Relaxed point defects in Sn2O3 (Iba2)

Each is one defect in a periodic cell, named by the atoms that it adds and removes. Nearby atoms may have rearranged, and its site needn't be the most stable one. Unless it was free, the lattice is the bulk crystal's, which may come from another functional.

One interstitial O atom (O49Sn32, charge +1, atomic moments summing to 0.8 μB), loosely relaxed in r2SCAN+rVV10:
81
Lattice="-2.8542 -10.0259 2.6426 11.4166 0 0 5.7083 0 10.5704" pbc="T T T"
Sn 4.727 -3.815 1.309
Sn 10.443 -3.793 1.345
Sn 7.429 -1.428 1.417
Sn 1.755 -1.411 1.463
O 9.198 -5.153 2.19
O 3.482 -5.142 2.193
O 0.626 -4.864 2.242
O 6.308 -4.924 2.218
O 2.339 -7.331 2.99
O 8.032 -7.323 3.013
O 5.195 -2.71 2.991
O 10.888 -2.64 3.017
O 8.026 -2.591 3.101
O -0.569 -7.557 3.191
O 5.148 -7.592 3.203
O 2.304 -2.469 3.205
Sn 3.825 -6.213 3.927
Sn 9.541 -6.192 3.954
Sn 0.981 -3.806 3.988
Sn 6.655 -3.848 3.957
Sn 9.476 -1.461 4.049
Sn 1.084 -8.62 4.06
Sn 6.819 -8.614 4.091
Sn 3.974 -1.419 4.088
O 7.789 -0.136 4.382
O 2.235 -5.174 4.861
O 7.95 -5.105 4.86
O 5.075 -4.932 4.868
O 10.775 -4.855 4.858
O 3.378 -7.435 5.598
O 9.091 -7.306 5.634
O 6.244 -2.706 5.629
O 11.976 -2.702 5.669
O 0.583 -7.574 5.828
O 3.437 -2.482 5.832
O 6.298 -7.536 5.875
O 9.13 -2.334 5.856
Sn 1.873 -6.216 6.611
Sn 7.655 -6.156 6.616
Sn 4.761 -3.825 6.61
Sn 10.447 -3.768 6.598
Sn 10.321 -8.587 6.745
Sn 13.213 -1.418 6.735
Sn 7.364 -1.33 6.741
Sn 4.67 -8.242 6.871
O 3.544 -5.214 7.473
O 9.223 -5.093 7.509
O 6.348 -4.909 7.517
O 12.062 -4.892 7.498
O 2.522 -7.451 8.184
O 8.116 -7.333 8.257
O 5.194 -2.716 8.291
O 10.906 -2.685 8.284
O 10.937 -7.522 8.471
O 8.01 -2.479 8.462
O 13.731 -2.48 8.476
O 5.242 -7.529 8.62
Sn 12.386 -3.815 9.238
Sn 3.837 -6.175 9.304
Sn 9.568 -6.202 9.25
Sn 6.7 -3.808 9.263
Sn 12.568 -8.625 9.372
Sn 9.629 -1.419 9.357
Sn 15.388 -1.425 9.375
Sn 7.002 -8.622 9.488
O 13.613 -5.17 10.115
O 7.942 -5.14 10.144
O 10.798 -4.899 10.15
O 5.091 -4.878 10.174
O 3.339 -7.354 10.917
O 9.025 -7.381 10.881
O 6.227 -2.684 10.939
O 11.937 -2.722 10.919
O 11.969 -7.582 11.117
O 9.117 -2.459 11.121
O 14.831 -2.463 11.108
O 6.27 -7.56 11.152
Sn 7.575 -6.186 11.898
Sn 13.281 -6.219 11.896
Sn 4.601 -8.621 12.013
Sn 10.303 -8.63 12.002

One interstitial O atom (O49Sn32, charge -1, atomic moments summing to 0.8 μB), loosely relaxed in r2SCAN+rVV10:
81
Lattice="-2.8542 -10.0259 2.6426 11.4166 0 0 5.7083 0 10.5704" pbc="T T T"
Sn 10.436 -3.821 1.319
Sn 4.729 -3.805 1.353
Sn 1.775 -1.458 1.516
Sn 7.438 -1.414 1.468
O 3.483 -5.143 2.226
O 9.175 -5.119 2.221
O 0.595 -4.939 2.218
O 6.327 -4.885 2.232
O 2.314 -7.323 3.01
O 8.018 -7.304 3.003
O 10.886 -2.713 3.006
O 5.24 -2.627 3
O -0.586 -7.579 3.187
O 5.123 -7.574 3.193
O 2.308 -2.552 3.173
O 8.026 -2.473 3.188
Sn 0.983 -3.837 3.947
Sn 3.817 -6.222 3.98
Sn 9.527 -6.205 3.961
Sn 6.685 -3.804 3.969
Sn 1.081 -8.626 4.083
Sn 6.795 -8.589 4.112
Sn 9.666 -1.399 4.069
Sn 4.16 -1.171 4.075
O 5.942 -0.066 4.556
O 5.063 -4.883 4.843
O 2.227 -5.153 4.877
O 7.949 -5.108 4.859
O 10.794 -4.905 4.86
O 9.065 -7.32 5.637
O 3.34 -7.392 5.65
O 6.332 -2.807 5.719
O 12 -2.747 5.658
O 0.531 -7.58 5.831
O 6.245 -7.509 5.813
O 9.174 -2.415 5.834
O 3.571 -2.327 5.82
Sn 1.849 -6.221 6.605
Sn 7.576 -6.19 6.598
Sn 4.744 -3.813 6.601
Sn 10.451 -3.812 6.597
Sn 4.51 -8.726 6.714
Sn 10.272 -8.638 6.727
Sn 7.445 -1.381 6.709
Sn 13.239 -1.414 6.658
O 3.469 -5.133 7.472
O 9.178 -5.118 7.493
O 6.287 -4.948 7.544
O 12.019 -4.908 7.511
O 7.999 -7.295 8.294
O 2.25 -7.246 8.328
O 5.164 -2.722 8.31
O 10.87 -2.716 8.298
O 13.696 -2.463 8.449
O 5.025 -7.682 8.466
O 10.807 -7.582 8.476
O 7.984 -2.485 8.479
Sn 3.804 -6.203 9.229
Sn 9.519 -6.194 9.245
Sn 12.371 -3.815 9.247
Sn 6.776 -8.624 9.327
Sn 12.507 -8.614 9.349
Sn 6.667 -3.825 9.255
Sn 9.619 -1.431 9.356
Sn 15.347 -1.418 9.363
O 5.069 -4.917 10.147
O 7.932 -5.122 10.157
O 13.654 -5.087 10.158
O 10.779 -4.896 10.163
O 3.37 -7.301 10.929
O 9.085 -7.316 10.931
O 6.237 -2.722 10.949
O 11.943 -2.709 10.939
O 6.269 -7.578 11.093
O 11.981 -7.548 11.115
O 9.137 -2.459 11.124
O 14.834 -2.444 11.127
Sn 7.587 -6.215 11.889
Sn 13.293 -6.189 11.887
Sn 4.595 -8.613 11.991
Sn 10.331 -8.601 11.993

Sn in place of one O atom (O47Sn33, charge +2), loosely relaxed in r2SCAN+rVV10:
80
Lattice="-2.8542 -10.0259 2.6426 11.4166 0 0 5.7083 0 10.5704" pbc="T T T"
Sn 4.704 -3.787 1.305
Sn 10.423 -3.813 1.282
Sn 1.662 -1.401 1.434
Sn 7.532 -1.437 1.375
O 9.121 -5.098 2.14
O 3.444 -5.128 2.164
O 0.548 -4.913 2.229
O 6.282 -4.879 2.201
O 8.024 -7.337 2.918
O 2.16 -7.244 3.001
O 5.13 -2.692 3.009
O 10.862 -2.664 2.958
O 5.026 -7.58 3.164
O 2.24 -2.485 3.165
O 7.968 -2.418 3.165
Sn 0.364 -8.067 3.707
Sn 3.76 -6.169 3.924
Sn 9.532 -6.17 3.895
Sn 6.659 -3.803 3.934
Sn 6.766 -8.582 4.025
Sn 0.899 -3.798 3.966
Sn 3.836 -1.499 4.097
Sn 9.643 -1.381 4.071
O 7.931 -5.12 4.8
O 5.04 -4.88 4.821
O 2.184 -5.111 4.851
O 10.751 -4.828 4.88
Sn 2.437 -9.462 5.12
O 3.362 -7.371 5.606
O 9.092 -7.331 5.621
O 6.208 -2.672 5.611
O 11.889 -2.624 5.622
O 0.628 -7.688 5.82
O 6.281 -7.497 5.788
O 3.376 -2.443 5.844
O 9.09 -2.396 5.83
Sn 1.834 -6.173 6.586
Sn 7.623 -6.163 6.566
Sn 4.728 -3.819 6.569
Sn 10.415 -3.754 6.609
Sn 7.425 -1.41 6.732
Sn 10.223 -8.637 6.779
Sn 4.778 -8.538 6.791
Sn 13.108 -1.37 6.752
O 3.466 -5.128 7.443
O 9.17 -5.077 7.491
O 6.324 -4.891 7.46
O 12.014 -4.856 7.484
O 2.331 -7.317 8.213
O 8.077 -7.317 8.227
O 5.185 -2.687 8.238
O 10.892 -2.643 8.283
O 10.856 -7.52 8.442
O 5.183 -7.543 8.529
O 7.979 -2.446 8.47
O 13.69 -2.439 8.462
Sn 3.795 -6.171 9.193
Sn 9.53 -6.174 9.222
Sn 6.656 -3.819 9.208
Sn 12.366 -3.791 9.236
Sn 12.515 -8.57 9.341
Sn 15.367 -1.394 9.301
Sn 6.938 -8.572 9.443
Sn 9.628 -1.389 9.366
O 7.916 -5.112 10.11
O 13.611 -5.122 10.103
O 5.062 -4.902 10.113
O 10.758 -4.859 10.133
O 3.246 -7.376 10.794
O 8.954 -7.374 10.853
O 6.228 -2.731 10.906
O 11.936 -2.679 10.931
O 14.846 -2.451 11.049
O 11.896 -7.527 11.079
O 6.172 -7.547 11.17
O 9.121 -2.375 11.153
Sn 4.452 -8.719 11.729
Sn 13.232 -6.179 11.846
Sn 7.548 -6.15 11.843
Sn 10.272 -8.613 11.948

Sn in place of one O atom (O47Sn33, charge +4), loosely relaxed in r2SCAN+rVV10:
80
Lattice="-2.8542 -10.0259 2.6426 11.4166 0 0 5.7083 0 10.5704" pbc="T T T"
Sn 4.749 -3.802 1.342
Sn 10.4 -3.82 1.317
Sn 1.732 -1.555 1.439
Sn 7.469 -1.393 1.465
O 3.474 -5.134 2.182
O 9.165 -5.147 2.23
O 0.573 -4.953 2.24
O 6.341 -4.881 2.236
Sn -1.119 -8.781 2.933
O 2.393 -7.354 2.975
O 8.171 -7.435 2.996
O 5.174 -2.668 3.01
O 10.918 -2.67 2.96
O 5.214 -7.494 3.236
O 8.014 -2.455 3.201
O 2.261 -2.386 3.2
Sn 3.842 -6.146 3.952
Sn 9.421 -6.057 4.041
Sn 0.954 -3.804 3.954
Sn 6.654 -3.771 3.963
Sn 3.983 -1.36 4.106
Sn 9.676 -1.393 4.07
Sn 6.766 -8.581 4.214
Sn 1.786 -8.705 4.454
O 2.224 -5.103 4.834
O 7.844 -5.107 4.901
O 10.783 -4.872 4.885
O 5.064 -4.841 4.873
O 3.26 -7.445 5.547
O 9.018 -7.305 5.628
O 11.92 -2.669 5.626
O 0.555 -7.536 5.73
O 6.223 -2.63 5.653
O 3.408 -2.414 5.813
O 9.126 -2.43 5.837
O 6.18 -7.543 5.962
Sn 1.791 -6.135 6.567
Sn 4.716 -3.762 6.604
Sn 10.449 -3.764 6.637
Sn 10.333 -8.558 6.681
Sn 7.545 -6.202 6.672
Sn 13.169 -1.392 6.716
Sn 7.512 -1.527 6.768
Sn 4.584 -8.636 6.872
O 3.447 -5.105 7.406
O 9.148 -5.067 7.485
O 6.266 -4.915 7.532
O 12.004 -4.835 7.532
O 2.27 -7.244 8.21
O 8.117 -7.33 8.291
O 5.21 -2.668 8.283
O 10.893 -2.612 8.296
O 10.859 -7.512 8.426
O 7.993 -2.462 8.528
O 13.722 -2.42 8.465
O 4.938 -7.703 8.748
Sn 3.71 -6.056 9.18
Sn 9.578 -6.114 9.209
Sn 12.495 -8.535 9.339
Sn 6.656 -3.852 9.255
Sn 12.378 -3.728 9.271
Sn 9.667 -1.407 9.432
Sn 15.376 -1.391 9.375
Sn 7.732 -8.773 9.702
O 7.943 -5.129 10.156
O 13.615 -5.036 10.182
O 5.051 -4.9 10.154
O 10.789 -4.831 10.154
Sn 4.665 -8.716 10.605
O 9.067 -7.418 10.822
O 3.251 -7.294 10.786
O 6.21 -2.726 10.935
O 11.883 -2.602 10.934
O 6.435 -7.694 11.053
O 11.943 -7.521 11.121
O 14.82 -2.433 11.123
O 9.104 -2.446 11.164
Sn 7.583 -6.203 11.887
Sn 13.279 -6.206 11.896
Sn 10.385 -8.592 12.084

Sn in place of one O atom (O47Sn33, charge +6), loosely relaxed in r2SCAN+rVV10:
80
Lattice="-2.8542 -10.0259 2.6426 11.4166 0 0 5.7083 0 10.5704" pbc="T T T"
Sn 10.368 -3.795 1.306
Sn 4.752 -3.874 1.37
Sn 7.42 -1.385 1.478
Sn 1.634 -1.684 1.561
O 3.486 -5.201 2.194
O 9.171 -5.122 2.215
O 0.57 -4.949 2.227
O 6.373 -4.843 2.226
Sn -0.382 -9.387 2.711
O 11.017 -2.597 2.891
O 2.386 -7.378 3.002
O 8.106 -7.297 3.038
O 5.209 -2.625 2.967
O 5.212 -7.503 3.246
O 8.064 -2.445 3.202
O 2.307 -2.484 3.276
Sn 3.861 -6.157 3.969
Sn 9.32 -5.989 4.044
Sn 0.928 -3.841 3.982
Sn 6.662 -3.72 3.961
Sn 3.977 -1.373 4.065
Sn 9.701 -1.365 4.108
Sn 6.848 -8.553 4.182
Sn 1.75 -8.61 4.518
O 2.21 -5.141 4.85
O 5.044 -4.781 4.851
O 10.717 -4.834 4.872
O 7.83 -5.004 4.976
O 3.238 -7.504 5.554
O 9.015 -7.274 5.608
O 11.85 -2.642 5.609
O 6.163 -2.503 5.592
O 0.51 -7.494 5.713
O 3.406 -2.341 5.808
O 6.178 -7.496 5.919
O 9.037 -2.323 5.936
Sn 1.753 -6.103 6.597
Sn 4.695 -3.723 6.586
Sn 10.381 -3.719 6.64
Sn 10.284 -8.553 6.671
Sn 7.53 -6.19 6.691
Sn 13.131 -1.386 6.726
Sn 4.668 -8.647 6.829
Sn 7.362 -1.622 6.943
O 3.439 -5.081 7.387
O 9.123 -5.048 7.511
O 6.262 -4.858 7.516
O 11.965 -4.786 7.518
O 2.228 -7.205 8.227
O 5.369 -2.533 8.175
O 8.125 -7.36 8.278
O 10.914 -2.545 8.278
O 10.841 -7.51 8.411
O 13.763 -2.46 8.436
O 8.057 -2.49 8.629
O 4.949 -7.632 8.668
Sn 9.571 -6.123 9.213
Sn 3.681 -6.038 9.162
Sn 12.462 -8.53 9.329
Sn 6.655 -3.881 9.279
Sn 12.389 -3.729 9.263
Sn 15.378 -1.371 9.379
Sn 9.755 -1.609 9.626
Sn 7.81 -8.823 9.701
O 5.009 -4.861 10.119
O 10.779 -4.821 10.134
O 7.909 -5.19 10.157
O 13.6 -5.051 10.197
Sn 4.715 -8.69 10.428
O 9.069 -7.437 10.84
O 3.308 -7.331 10.792
O 11.742 -2.519 10.844
O 6.138 -2.696 10.881
O 6.453 -7.794 11.08
O 11.95 -7.513 11.114
O 14.747 -2.435 11.106
O 9.015 -2.636 11.234
Sn 7.575 -6.23 11.905
Sn 13.294 -6.222 11.907
Sn 10.417 -8.6 12.104

Sn in place of one O atom (O47Sn33, charge -2), loosely relaxed in r2SCAN+rVV10:
80
Lattice="-2.8542 -10.0259 2.6426 11.4166 0 0 5.7083 0 10.5704" pbc="T T T"
Sn 4.77 -3.859 1.322
Sn 10.413 -3.845 1.282
Sn 1.812 -1.711 1.44
Sn 7.459 -1.355 1.437
O 3.444 -5.129 2.209
O 9.066 -5.009 2.163
O 0.574 -4.918 2.25
O 6.285 -4.925 2.217
O 10.934 -2.676 2.946
O 5.18 -2.725 3.002
O 2.198 -7.301 3.068
O 7.767 -7.124 3.086
O 5.007 -7.622 3.199
O 2.343 -2.576 3.234
O 7.978 -2.412 3.202
Sn -1.364 -8.983 3.712
Sn 3.777 -6.203 3.947
Sn 9.647 -6.197 3.913
Sn 6.701 -3.852 3.939
Sn 6.827 -8.665 4.012
Sn 0.929 -3.816 4.015
Sn 9.685 -1.378 4.029
Sn 3.982 -1.424 4.099
Sn 1.547 -8.917 4.291
O 5.073 -4.929 4.842
O 2.225 -5.096 4.896
O 8.01 -5.044 4.883
O 10.785 -4.767 4.938
O 6.202 -2.75 5.613
O 3.429 -7.263 5.677
O 11.95 -2.602 5.66
O 6.383 -7.601 5.81
O 9.164 -2.351 5.843
O 0.704 -7.678 5.88
O 9.248 -7.09 5.9
O 3.421 -2.431 5.854
Sn 4.685 -8.615 6.626
Sn 1.866 -6.2 6.616
Sn 7.631 -6.154 6.588
Sn 4.712 -3.841 6.577
Sn 10.428 -3.744 6.647
Sn 7.423 -1.365 6.611
Sn 10.339 -8.621 6.698
Sn 13.185 -1.358 6.749
O 3.451 -5.113 7.512
O 6.29 -4.931 7.474
O 12.036 -4.856 7.508
O 9.113 -4.947 7.619
O 2.301 -7.302 8.299
O 5.163 -2.743 8.273
O 10.905 -2.649 8.324
O 5.106 -7.614 8.436
O 7.963 -7.193 8.353
O 7.933 -2.379 8.445
O 10.838 -7.509 8.491
O 13.711 -2.442 8.491
Sn 3.81 -6.232 9.233
Sn 6.69 -3.856 9.181
Sn 6.818 -8.6 9.317
Sn 12.463 -8.583 9.343
Sn 9.513 -6.168 9.26
Sn 12.404 -3.806 9.258
Sn 9.623 -1.38 9.347
Sn 15.394 -1.407 9.353
O 13.642 -5.14 10.134
O 5.081 -4.948 10.116
O 7.935 -5.086 10.194
O 10.824 -4.916 10.151
O 3.336 -7.373 10.899
O 6.214 -2.797 10.876
O 9.071 -7.308 10.952
O 11.989 -2.731 10.961
O 9.169 -2.574 11.041
O 11.955 -7.588 11.122
O 6.269 -7.546 11.078
O 14.864 -2.423 11.096
Sn 4.636 -8.918 11.478
Sn 7.554 -6.219 11.912
Sn 13.286 -6.217 11.884
Sn 10.285 -8.629 12.008

Sn in place of one O atom (O47Sn33, charge -4), loosely relaxed in r2SCAN+rVV10:
80
Lattice="-2.8542 -10.0259 2.6426 11.4166 0 0 5.7083 0 10.5704" pbc="T T T"
Sn 4.778 -3.814 1.298
Sn 10.432 -3.804 1.265
Sn 1.858 -1.65 1.419
Sn 7.516 -1.337 1.393
O 9.061 -4.957 2.143
O 3.458 -5.078 2.214
O 0.604 -4.882 2.244
O 6.277 -4.914 2.221
O 5.178 -2.708 3.008
O 10.921 -2.674 2.961
O 2.275 -7.284 3.062
O 7.787 -7.094 3.078
O 5.05 -7.636 3.209
O 2.347 -2.531 3.227
O 7.983 -2.382 3.181
Sn -1.086 -8.942 3.497
Sn 3.819 -6.184 3.939
Sn 9.639 -6.182 3.889
Sn 6.706 -3.816 3.943
Sn 6.877 -8.64 4.014
Sn 0.949 -3.802 4.008
Sn 9.701 -1.353 4.037
Sn 3.987 -1.39 4.12
Sn 1.722 -8.944 4.299
O 2.25 -5.083 4.899
O 8 -5.032 4.887
O 5.084 -4.9 4.853
O 10.811 -4.787 4.932
O 6.199 -2.713 5.623
O 3.466 -7.242 5.68
O 11.972 -2.608 5.652
O 6.377 -7.559 5.793
O 9.213 -7.129 5.834
O 9.182 -2.392 5.794
O 0.741 -7.687 5.85
O 3.411 -2.395 5.86
Sn 7.471 -1.287 6.548
Sn 4.72 -8.626 6.632
Sn 10.357 -8.647 6.609
Sn 1.892 -6.212 6.623
Sn 7.641 -6.157 6.611
Sn 4.705 -3.801 6.596
Sn 10.449 -3.743 6.636
Sn 13.128 -1.303 6.787
O 3.476 -5.124 7.519
O 6.302 -4.899 7.471
O 12.039 -4.882 7.497
O 9.144 -4.976 7.586
O 2.303 -7.313 8.32
O 5.13 -2.705 8.292
O 10.881 -2.644 8.314
O 5.102 -7.623 8.444
O 7.952 -7.219 8.363
O 13.69 -2.471 8.45
O 7.93 -2.348 8.392
O 10.843 -7.528 8.457
Sn 9.521 -6.191 9.242
Sn 6.707 -3.802 9.17
Sn 12.391 -3.798 9.235
Sn 12.45 -8.63 9.35
Sn 3.833 -6.246 9.267
Sn 15.381 -1.27 9.265
Sn 9.626 -1.198 9.271
Sn 6.756 -8.591 9.502
O 13.652 -5.118 10.123
O 5.085 -4.896 10.098
O 10.836 -4.91 10.14
O 7.984 -5.024 10.171
O 3.359 -7.341 10.945
O 6.273 -2.778 10.896
O 9.154 -7.253 10.971
O 12.053 -2.744 10.973
O 9.227 -2.476 11.027
O 11.971 -7.605 11.127
O 6.297 -7.416 11.071
O 14.943 -2.325 11.061
Sn 3.868 -9.392 11.392
Sn 7.587 -6.19 11.889
Sn 13.283 -6.197 11.864
Sn 10.26 -8.668 12.017

Sn in place of one O atom (O47Sn33, charge +3, atomic moments summing to 0.7 μB), loosely relaxed in r2SCAN+rVV10:
80
Lattice="-2.8542 -10.0259 2.6426 11.4166 0 0 5.7083 0 10.5704" pbc="T T T"
Sn 4.711 -3.805 1.294
Sn 10.429 -3.802 1.287
Sn 7.51 -1.463 1.389
Sn 1.731 -1.407 1.421
O 9.132 -5.104 2.144
O 3.439 -5.128 2.162
O 0.549 -4.924 2.235
O 6.286 -4.887 2.205
O 8.035 -7.324 2.937
O 2.164 -7.259 2.991
O 5.13 -2.686 2.986
O 10.858 -2.671 2.972
O 5.024 -7.573 3.166
O 2.247 -2.457 3.179
O 7.961 -2.441 3.166
Sn 0.361 -7.969 3.707
Sn 3.758 -6.163 3.92
Sn 9.437 -6.104 3.927
Sn 6.623 -3.795 3.939
Sn 6.747 -8.578 4.02
Sn 0.909 -3.797 3.961
Sn 3.87 -1.498 4.112
Sn 9.625 -1.397 4.074
O 2.174 -5.127 4.846
O 7.883 -5.093 4.837
O 5.019 -4.871 4.831
O 10.752 -4.865 4.866
Sn 2.477 -9.445 5.099
O 3.354 -7.391 5.594
O 9.09 -7.298 5.606
O 6.174 -2.647 5.604
O 11.877 -2.646 5.617
O 0.637 -7.701 5.804
O 6.279 -7.523 5.805
O 3.361 -2.442 5.841
O 9.079 -2.421 5.823
Sn 1.836 -6.176 6.591
Sn 7.6 -6.168 6.595
Sn 4.716 -3.806 6.586
Sn 10.41 -3.77 6.606
Sn 7.424 -1.416 6.73
Sn 10.212 -8.622 6.777
Sn 4.761 -8.533 6.814
Sn 13.086 -1.376 6.751
O 3.467 -5.136 7.444
O 9.163 -5.083 7.492
O 6.312 -4.883 7.473
O 12.01 -4.866 7.478
O 2.35 -7.328 8.208
O 8.099 -7.344 8.216
O 5.19 -2.674 8.248
O 10.899 -2.644 8.271
O 10.875 -7.512 8.428
O 5.197 -7.547 8.538
O 7.987 -2.439 8.468
O 13.695 -2.442 8.457
Sn 3.808 -6.166 9.201
Sn 9.541 -6.179 9.216
Sn 6.662 -3.803 9.216
Sn 12.375 -3.797 9.225
Sn 12.519 -8.575 9.337
Sn 15.36 -1.381 9.299
Sn 9.644 -1.39 9.357
Sn 6.966 -8.587 9.458
O 7.919 -5.116 10.097
O 13.623 -5.118 10.105
O 5.067 -4.887 10.121
O 10.772 -4.87 10.126
O 3.25 -7.371 10.796
O 8.956 -7.379 10.843
O 6.245 -2.715 10.927
O 11.937 -2.687 10.92
O 11.903 -7.538 11.08
O 9.134 -2.403 11.129
O 14.846 -2.426 11.069
O 6.18 -7.555 11.173
Sn 4.455 -8.738 11.693
Sn 13.233 -6.184 11.837
Sn 7.551 -6.147 11.828
Sn 10.27 -8.614 11.947

Sn in place of one O atom (O47Sn33, charge +1, atomic moments summing to 0.7 μB), loosely relaxed in r2SCAN+rVV10:
80
Lattice="-2.8542 -10.0259 2.6426 11.4166 0 0 5.7083 0 10.5704" pbc="T T T"
Sn 4.707 -3.789 1.306
Sn 10.42 -3.813 1.281
Sn 1.67 -1.404 1.441
Sn 7.506 -1.403 1.392
O 3.443 -5.126 2.166
O 9.128 -5.088 2.158
O 0.557 -4.904 2.214
O 6.287 -4.882 2.193
O 7.978 -7.29 2.972
O 2.123 -7.248 2.978
O 5.127 -2.708 3.014
O 10.872 -2.668 2.954
O 5.006 -7.588 3.171
O 2.243 -2.507 3.162
O 7.957 -2.413 3.172
Sn 0.254 -8.102 3.548
Sn 3.735 -6.182 3.92
Sn 9.571 -6.198 3.91
Sn 6.666 -3.824 3.931
Sn 6.765 -8.579 4.031
Sn 0.895 -3.807 3.968
Sn 3.839 -1.519 4.1
Sn 9.649 -1.378 4.053
O 7.955 -5.114 4.813
O 5.034 -4.903 4.816
O 2.179 -5.114 4.859
O 10.758 -4.813 4.902
Sn 2.249 -9.345 5.163
O 3.362 -7.346 5.622
O 6.198 -2.703 5.605
O 11.914 -2.62 5.627
O 9.095 -7.33 5.663
O 6.282 -7.505 5.795
O 3.379 -2.464 5.85
O 9.113 -2.396 5.816
O 0.678 -7.744 5.862
Sn 1.834 -6.172 6.603
Sn 7.626 -6.163 6.566
Sn 4.73 -3.84 6.571
Sn 10.424 -3.744 6.615
Sn 7.432 -1.391 6.662
Sn 4.764 -8.569 6.774
Sn 10.231 -8.649 6.785
Sn 13.127 -1.372 6.753
O 3.463 -5.129 7.465
O 9.175 -5.068 7.497
O 6.326 -4.898 7.466
O 12.019 -4.85 7.497
O 2.331 -7.312 8.24
O 8.068 -7.296 8.245
O 5.165 -2.705 8.244
O 10.894 -2.64 8.292
O 7.968 -2.425 8.434
O 5.171 -7.544 8.507
O 10.862 -7.519 8.45
O 13.688 -2.427 8.477
Sn 3.804 -6.181 9.216
Sn 9.537 -6.166 9.22
Sn 6.661 -3.804 9.198
Sn 12.376 -3.785 9.25
Sn 15.376 -1.396 9.322
Sn 6.911 -8.574 9.393
Sn 12.521 -8.569 9.359
Sn 9.613 -1.387 9.355
O 7.929 -5.087 10.107
O 13.622 -5.117 10.115
O 5.074 -4.898 10.113
O 10.765 -4.854 10.132
O 3.277 -7.364 10.836
O 8.997 -7.343 10.862
O 6.221 -2.713 10.896
O 11.931 -2.676 10.939
O 6.215 -7.537 11.098
O 11.915 -7.523 11.09
O 9.111 -2.389 11.137
O 14.839 -2.445 11.065
Sn 4.517 -8.819 11.626
Sn 7.554 -6.146 11.826
Sn 10.278 -8.605 11.95
Sn 13.263 -6.185 11.865

Sn in place of one O atom (O47Sn33, charge +5, atomic moments summing to 0.7 μB), loosely relaxed in r2SCAN+rVV10:
80
Lattice="-2.8542 -10.0259 2.6426 11.4166 0 0 5.7083 0 10.5704" pbc="T T T"
Sn 10.382 -3.797 1.303
Sn 4.744 -3.836 1.36
Sn 1.652 -1.624 1.523
Sn 7.43 -1.387 1.464
O 3.487 -5.177 2.189
O 9.163 -5.112 2.214
O 0.566 -4.953 2.236
O 6.353 -4.841 2.225
Sn -0.419 -9.248 2.747
O 10.988 -2.616 2.908
O 2.409 -7.382 3.002
O 8.105 -7.302 3.027
O 5.19 -2.635 2.982
O 5.218 -7.501 3.244
O 2.293 -2.467 3.241
O 8.039 -2.442 3.194
Sn 3.862 -6.152 3.961
Sn 9.339 -6.005 4.03
Sn 0.936 -3.829 3.972
Sn 6.656 -3.732 3.961
Sn 3.967 -1.381 4.093
Sn 9.693 -1.381 4.086
Sn 6.846 -8.557 4.174
Sn 1.858 -8.681 4.541
O 2.213 -5.131 4.844
O 10.738 -4.856 4.869
O 5.052 -4.808 4.86
O 7.837 -5.026 4.956
O 3.287 -7.451 5.579
O 9.04 -7.275 5.607
O 11.868 -2.657 5.613
O 6.167 -2.564 5.607
O 0.561 -7.541 5.715
O 3.39 -2.39 5.816
O 6.205 -7.521 5.932
O 9.067 -2.372 5.882
Sn 1.763 -6.117 6.586
Sn 4.703 -3.743 6.595
Sn 10.397 -3.736 6.633
Sn 10.32 -8.557 6.654
Sn 7.546 -6.193 6.682
Sn 13.138 -1.394 6.719
Sn 7.408 -1.577 6.847
Sn 4.674 -8.64 6.86
O 3.432 -5.084 7.399
O 9.132 -5.056 7.504
O 6.26 -4.891 7.522
O 11.973 -4.797 7.518
O 2.227 -7.207 8.232
O 5.3 -2.592 8.217
O 8.107 -7.348 8.291
O 10.889 -2.555 8.283
O 10.837 -7.511 8.409
O 13.733 -2.44 8.45
O 8.029 -2.483 8.568
O 4.933 -7.663 8.72
Sn 9.567 -6.121 9.212
Sn 3.679 -6.041 9.17
Sn 12.46 -8.529 9.328
Sn 6.651 -3.872 9.264
Sn 12.373 -3.721 9.264
Sn 15.381 -1.388 9.373
Sn 9.681 -1.559 9.553
Sn 7.755 -8.791 9.72
O 5.018 -4.877 10.128
O 10.774 -4.819 10.14
O 7.918 -5.166 10.16
O 13.593 -5.037 10.195
Sn 4.67 -8.691 10.523
O 9.066 -7.433 10.835
O 3.274 -7.292 10.802
O 6.161 -2.708 10.894
O 11.773 -2.531 10.866
O 6.438 -7.748 11.116
O 11.931 -7.511 11.113
O 14.766 -2.435 11.107
O 9.028 -2.581 11.201
Sn 7.583 -6.214 11.911
Sn 13.271 -6.209 11.909
Sn 10.403 -8.604 12.11
